Relaxed point defects in YIrO4 (P21/c)

Each is one defect in a periodic cell, named by the atoms that it adds and removes. Nearby atoms may have rearranged, and its site needn't be the most stable one. Unless it was free, the lattice is the bulk crystal's, which may come from another functional.

One O vacancy (Ir16O63Y16, net moment 1.9 μB), relaxed in r2SCAN:
95
Lattice="0 10.6681 0 -6.3771 -16.0021 -7.2528 4.0836 48.0063 21.7433" pbc="T T T"
O -5.753 -7.799 -6.018
O -5.709 -2.733 -6.048
Y -5.764 -9.443 -4.446
Y -5.674 -4.119 -4.283
O -4.373 -5.976 -4.068
O -4.473 -0.654 -4.057
O -2.973 -2.116 -2.209
Ir -4.652 -1.178 -2.184
O -2.978 3.182 -2.247
Ir -4.651 4.125 -2.206
O -4.026 5.882 -1.464
Ir -2.341 6.79 -1.467
O -3.968 0.524 -1.388
Ir -2.297 1.471 -1.445
O -1.359 5.255 -0.9
O -1.133 0.005 -0.83
O -4.945 3.329 -0.426
O -4.967 8.689 -0.405
O -2.538 2.051 0.396
O -2.611 7.325 0.389
Y -1.181 3.856 0.782
Y -1.343 9.146 0.754
O -3.546 4.825 1.389
O -3.517 10.163 1.409
Ir -2.917 6.547 2.179
O -4.584 7.495 2.203
Ir -2.843 11.91 2.156
O -4.53 12.833 2.205
O -1.131 10.816 2.28
O -1.256 5.457 2.355
O -1.836 8.046 2.744
O -1.78 13.407 2.743
O -3.108 11.336 4
O -3.16 16.661 4.027
Y -1.847 14.83 4.412
Y -1.844 20.159 4.392
O 0.633 13.32 4.528
O 0.666 18.628 4.484
O 0.053 15.903 4.911
O 0.044 21.234 4.896
Ir -3.474 17.473 5.796
Ir -3.475 22.79 5.781
O -1.796 18.551 5.958
O -1.803 23.874 5.988
O -2.443 15.955 6.374
O -2.45 21.273 6.358
Y 0.116 17.521 6.466
Y 0.11 22.851 6.491
Y -2.394 19.898 8.042
Y -2.453 25.178 8.013
O 0.075 21.383 8.106
O 0.15 26.766 8.123
O -0.504 18.801 8.513
O -0.527 24.169 8.537
Ir 1.173 19.888 8.673
Ir 1.166 25.25 8.697
O -2.413 21.547 9.58
O -2.367 26.833 9.558
O -2.965 29.437 10.006
Y -0.454 22.507 10.067
Y -0.456 27.859 10.086
O 0.848 31.35 10.442
O 0.847 26.036 10.471
O -0.437 29.28 11.748
O -0.513 34.61 11.73
O -1.077 31.872 12.127
O -1.099 37.227 12.144
O 2.282 29.871 12.257
Ir 0.608 30.799 12.289
O 2.245 35.197 12.26
Ir 0.568 36.129 12.307
O 1.209 32.561 13.06
O 1.218 37.87 13.068
Y -1.06 33.53 13.614
Y -1.012 38.855 13.729
O 0.242 35.324 14.069
O 0.26 40.73 14.07
O 2.655 34.084 14.881
O 2.579 39.377 14.861
O -1.207 37.311 15.32
O 1.608 42.336 15.793
Ir -0.027 35.879 15.922
O 1.637 36.813 15.911
Ir 0.108 41.23 15.934
Ir 2.241 38.583 16.656
O 0.504 39.354 16.669
Ir 2.35 43.962 16.653
O 0.648 44.83 16.715
O 3.197 40.165 17.195
O 2.082 43.365 18.492
O 2.091 48.684 18.537
Y 3.373 46.859 18.912
Y 3.361 52.201 18.871
O 3.448 50.593 20.435
O 3.428 45.198 20.463
